Relaxed structures: P21 Te2O5(10-1) on P42/mnm SnO2(101)

2 cells of Te2O5(10-1) on 3 of SnO2(101), with [010] along [010]; the film is strained by +3.4% and +1.5% in the plane and −1.8% along its normal. The learned potential PET-MAD placed the film on the substrate, for up to three pairs of terminations. DFT then relaxed up to 6 Å on each side of the interface, with the rest of the substrate held and the rest of the film rigid, and the same atoms of each slab alone.

The interface (164 O, 42 Sn and 32 Te atoms), relaxed in r2SCAN+rVV10:
238
Lattice="4.7519 0 0 0 17.195 0 0 0 51.2" pbc="T T F"
O 0.876 0.989 6.733
O 1.494 3.852 6.732
O 0.876 6.72 6.733
O 1.494 9.583 6.732
O 0.876 12.452 6.733
O 1.494 15.315 6.732
Sn 2.195 2.227 7.606
Sn 0.182 5.092 7.606
Sn 2.195 7.959 7.606
Sn 0.182 10.824 7.606
Sn 2.195 13.69 7.606
Sn 0.182 16.555 7.606
O 3.286 0.513 8.304
O 3.84 3.379 8.306
O 3.286 6.245 8.304
O 3.84 9.11 8.306
O 3.286 11.977 8.304
O 3.84 14.842 8.306
O 1.455 2.027 9.487
O 0.92 4.892 9.488
O 1.455 7.759 9.487
O 0.92 10.623 9.488
O 1.455 13.49 9.487
O 0.92 16.355 9.488
Sn 2.407 0.357 10.213
Sn 4.72 3.222 10.213
Sn 2.407 6.088 10.213
Sn 4.72 8.953 10.213
Sn 2.407 11.82 10.213
Sn 4.72 14.685 10.213
O 3.825 1.568 11.034
O 3.3 4.433 11.032
O 3.825 7.3 11.034
O 3.3 10.165 11.032
O 3.825 13.031 11.034
O 3.3 15.896 11.032
O 1.452 0.232 12.061
O 0.923 3.098 12.061
O 1.452 5.964 12.061
O 0.923 8.829 12.061
O 1.452 11.695 12.061
O 0.923 14.561 12.061
Sn 0 1.436 12.873
Sn 2.376 4.302 12.873
Sn 0 7.168 12.873
Sn 2.376 10.034 12.873
Sn 0 12.899 12.873
Sn 2.376 15.765 12.873
O 3.3 2.64 13.685
O 3.828 5.506 13.685
O 3.3 8.372 13.685
O 3.828 11.238 13.685
O 3.3 14.104 13.685
O 3.828 16.97 13.685
O 0.923 1.306 14.718
O 1.452 4.172 14.718
O 0.923 7.037 14.718
O 1.452 9.903 14.718
O 0.923 12.769 14.718
O 1.452 15.635 14.718
Sn 2.376 2.51 15.53
Sn 0 5.376 15.53
Sn 2.376 8.242 15.53
Sn 0 11.107 15.53
Sn 2.376 13.973 15.53
Sn 0 16.839 15.53
O 3.3 0.848 16.342
O 3.828 3.714 16.342
O 3.3 6.58 16.342
O 3.828 9.446 16.342
O 3.3 12.312 16.342
O 3.828 15.178 16.342
O 1.452 2.38 17.375
O 0.923 5.246 17.375
O 1.452 8.111 17.375
O 0.923 10.977 17.375
O 1.452 13.843 17.375
O 0.923 16.709 17.375
Sn 2.376 0.718 18.187
Sn 0 3.584 18.187
Sn 2.376 6.45 18.187
Sn 0 9.316 18.187
Sn 2.376 12.181 18.187
Sn 0 15.047 18.187
O 3.828 1.922 18.999
O 3.3 4.788 18.999
O 3.828 7.654 18.999
O 3.3 10.52 18.999
O 3.828 13.386 18.999
O 3.3 16.251 18.999
O 1.464 0.569 20.04
O 0.955 3.437 20.009
O 1.427 6.32 20.007
O 0.904 9.157 20.038
O 1.415 12.045 19.996
O 0.955 14.917 20.016
Sn 0.049 1.774 20.848
Sn 2.359 4.698 20.831
Sn 2.317 10.396 20.804
Sn 0.012 13.288 20.824
Sn 4.72 7.479 20.852
Sn 2.386 16.133 20.892
O 3.352 3.024 21.523
O 3.769 11.617 21.542
O 3.303 8.772 21.626
O 3.816 0.177 21.747
O 3.764 5.896 21.731
O 3.343 14.491 21.692
O 1.392 4.463 22.643
O 0.94 13.032 22.648
O 1.015 1.649 22.724
O 0.926 7.312 22.657
O 1.38 10.263 22.68
O 1.347 15.876 22.666
Sn 2.54 2.892 23.329
Sn 2.35 8.562 23.394
Sn 4.595 11.427 23.365
Sn 2.4 14.186 23.506
Sn 0.012 5.663 23.641
Sn 0.045 17.162 23.608
O 3.731 4.119 24.315
O 3.715 9.875 24.294
O 3.362 12.634 24.302
O 3.48 1.397 24.353
O 3.375 7.058 24.425
O 3.496 15.752 24.472
O 1.333 8.521 25.151
O 1.188 0.044 25.291
O 1.187 5.742 25.33
O 1.383 14.454 25.251
Te 2.239 7.1 26.082
Te 2.271 15.857 26.097
Te 2.796 10.404 26.205
Te 2.732 1.919 26.286
O 4.504 11.034 26.707
O 3.268 0.152 26.782
O 4.428 2.501 26.83
O 3.279 8.623 26.77
O 3.442 5.939 27.025
O 3.484 14.672 27.029
O 1.089 7.306 27.618
O 1.127 15.931 27.644
O 0.779 13.198 27.91
O 0.787 4.567 27.974
O 2.095 10.725 28.135
O 2.002 2.066 28.185
Te 4.631 6.175 28.569
Te 0.426 11.449 28.645
Te 4.64 14.801 28.571
Te 0.357 2.839 28.737
O 3.804 7.7 29.265
O 3.833 16.337 29.282
O 3.52 4.834 29.494
O 3.523 13.457 29.487
O 1.153 6.233 30.058
O 1.158 14.835 30.06
O 1.409 3.4 30.385
O 1.399 12.013 30.354
Te 2.272 4.927 30.996
Te 2.758 8.308 30.953
Te 2.272 13.524 30.996
Te 2.758 16.905 30.953
O 4.293 0.569 31.607
O 3.201 6.53 31.587
O 4.293 9.166 31.607
O 3.201 15.127 31.587
O 3.438 3.76 31.996
O 3.438 12.357 31.996
O 1.074 5.171 32.483
O 1.074 13.769 32.483
O 0.83 2.422 32.889
O 1.921 8.387 32.863
O 0.83 11.02 32.889
O 1.921 16.984 32.863
Te 0.381 0.641 33.512
Te 4.641 4.017 33.475
Te 0.381 9.239 33.512
Te 4.641 12.614 33.475
O 3.859 5.607 34.123
O 3.859 14.204 34.123
O 3.556 2.63 34.376
O 3.556 11.228 34.376
O 1.191 4.1 34.923
O 1.191 12.697 34.923
O 1.494 1.132 35.184
O 1.494 9.73 35.184
Te 2.272 2.72 35.838
Te 2.758 6.1 35.795
Te 2.272 11.317 35.838
Te 2.758 14.698 35.795
O 3.201 4.322 36.429
O 4.293 6.959 36.449
O 3.201 12.92 36.429
O 4.293 15.556 36.449
O 3.438 1.552 36.838
O 3.438 10.15 36.838
O 1.074 2.964 37.325
O 1.074 11.562 37.325
O 0.83 0.215 37.731
O 1.921 6.18 37.705
O 0.83 8.813 37.731
O 1.921 14.777 37.705
Te 4.641 1.809 38.317
Te 4.641 10.407 38.317
Te 0.381 7.031 38.354
Te 0.381 15.629 38.354
O 3.823 3.324 39.044
O 3.823 11.921 39.044
O 3.52 0.449 39.208
O 3.52 9.046 39.208
O 1.157 1.843 39.867
O 1.157 10.441 39.867
O 1.444 7.521 40.044
O 1.444 16.119 40.044
Te 2.285 0.465 40.717
Te 2.285 9.062 40.717
Te 2.686 3.776 40.787
Te 2.686 12.374 40.787
O 3.24 2.022 41.402
O 4.342 4.595 41.426
O 3.24 10.62 41.402
O 4.342 13.193 41.426
O 3.604 7.881 41.532
O 3.604 16.478 41.532
O 1.237 0.522 42.325
O 1.237 9.12 42.325
O 1.959 3.965 42.616
O 1.959 12.562 42.616
O 1.206 6.472 42.765
O 1.206 15.07 42.765
Te 4.647 7.889 43.116
Te 4.647 16.487 43.116
Te 0.272 4.803 43.246
Te 0.272 13.4 43.246
O 3.748 6.299 43.801
O 3.748 14.897 43.801
O 4.287 0.443 44.429
O 4.287 9.04 44.429

The strained slab of P21 Te2O5(10-1) alone (80 O and 32 Te atoms), relaxed in r2SCAN+rVV10:
112
Lattice="4.7519 0 0 0 17.195 0 0 0 33.6" pbc="T T F"
O 1.947 6.326 7.045
O 1.947 14.924 7.045
O 1.378 0.426 7.725
O 1.379 9.024 7.725
Te 2.682 1.912 8.204
Te 2.683 10.509 8.204
Te 2.29 7.448 8.372
Te 2.289 16.046 8.372
O 3.599 0.255 8.711
O 3.6 8.852 8.71
O 4.376 2.744 8.83
O 4.377 11.342 8.83
O 3.609 6.224 9.171
O 3.609 14.821 9.17
O 1.229 7.436 9.939
O 1.229 16.033 9.939
O 2.009 2.182 10.01
O 0.852 4.71 10.044
O 2.009 10.779 10.01
O 0.852 13.307 10.044
Te 0.342 2.947 10.642
Te 0.341 11.545 10.642
Te 4.676 6.26 10.757
Te 4.676 14.857 10.756
O 3.843 7.793 11.43
O 3.843 16.39 11.43
O 3.551 4.896 11.605
O 3.551 13.494 11.605
O 1.16 6.265 12.252
O 1.16 14.862 12.252
O 1.461 3.423 12.399
O 1.461 12.021 12.399
Te 2.281 4.914 13.138
Te 2.767 8.294 13.096
Te 2.281 13.511 13.138
Te 2.767 16.892 13.096
O 4.302 0.555 13.75
O 3.21 6.517 13.729
O 4.302 9.153 13.75
O 3.21 15.114 13.729
O 3.447 3.747 14.138
O 3.447 12.344 14.138
O 1.083 5.158 14.625
O 1.083 13.756 14.625
O 0.839 2.409 15.032
O 1.93 8.374 15.005
O 0.839 11.007 15.032
O 1.93 16.971 15.005
Te 4.65 4.003 15.618
Te 4.65 12.601 15.618
Te 0.39 0.628 15.655
Te 0.39 9.226 15.655
O 3.868 5.594 16.266
O 3.868 14.191 16.266
O 3.565 2.617 16.518
O 3.565 11.215 16.518
O 1.2 4.087 17.065
O 1.2 12.684 17.065
O 1.503 1.119 17.326
O 1.503 9.717 17.326
Te 2.767 6.087 17.937
Te 2.767 14.685 17.937
Te 2.281 2.707 17.98
Te 2.281 11.304 17.98
O 3.21 4.309 18.571
O 4.302 6.946 18.591
O 3.21 12.907 18.571
O 4.302 15.543 18.591
O 3.447 1.539 18.98
O 3.447 10.137 18.98
O 1.083 2.951 19.467
O 1.083 11.549 19.467
O 1.93 6.167 19.847
O 1.93 14.764 19.847
O 0.839 0.202 19.873
O 0.839 8.8 19.873
Te 4.65 1.796 20.459
Te 0.39 7.018 20.497
Te 4.65 10.394 20.459
Te 0.39 15.616 20.497
O 3.832 3.311 21.186
O 3.832 11.908 21.186
O 3.529 0.435 21.35
O 3.529 9.033 21.35
O 1.166 1.83 22.009
O 1.166 10.428 22.009
O 1.453 7.508 22.186
O 1.453 16.105 22.186
Te 2.295 0.451 22.86
Te 2.695 3.763 22.93
Te 2.295 9.049 22.86
Te 2.695 12.361 22.93
O 3.25 2.009 23.545
O 3.25 10.607 23.545
O 4.351 4.582 23.569
O 4.351 13.18 23.569
O 3.613 7.868 23.674
O 3.613 16.465 23.674
O 1.246 0.509 24.468
O 1.246 9.107 24.468
O 1.968 3.952 24.758
O 1.968 12.549 24.758
O 1.215 6.459 24.907
O 1.215 15.057 24.907
Te 4.657 7.876 25.258
Te 4.657 16.474 25.258
Te 0.281 4.79 25.389
Te 0.281 13.387 25.389
O 3.757 6.286 25.944
O 3.757 14.884 25.944
O 4.296 0.43 26.572
O 4.296 9.027 26.572
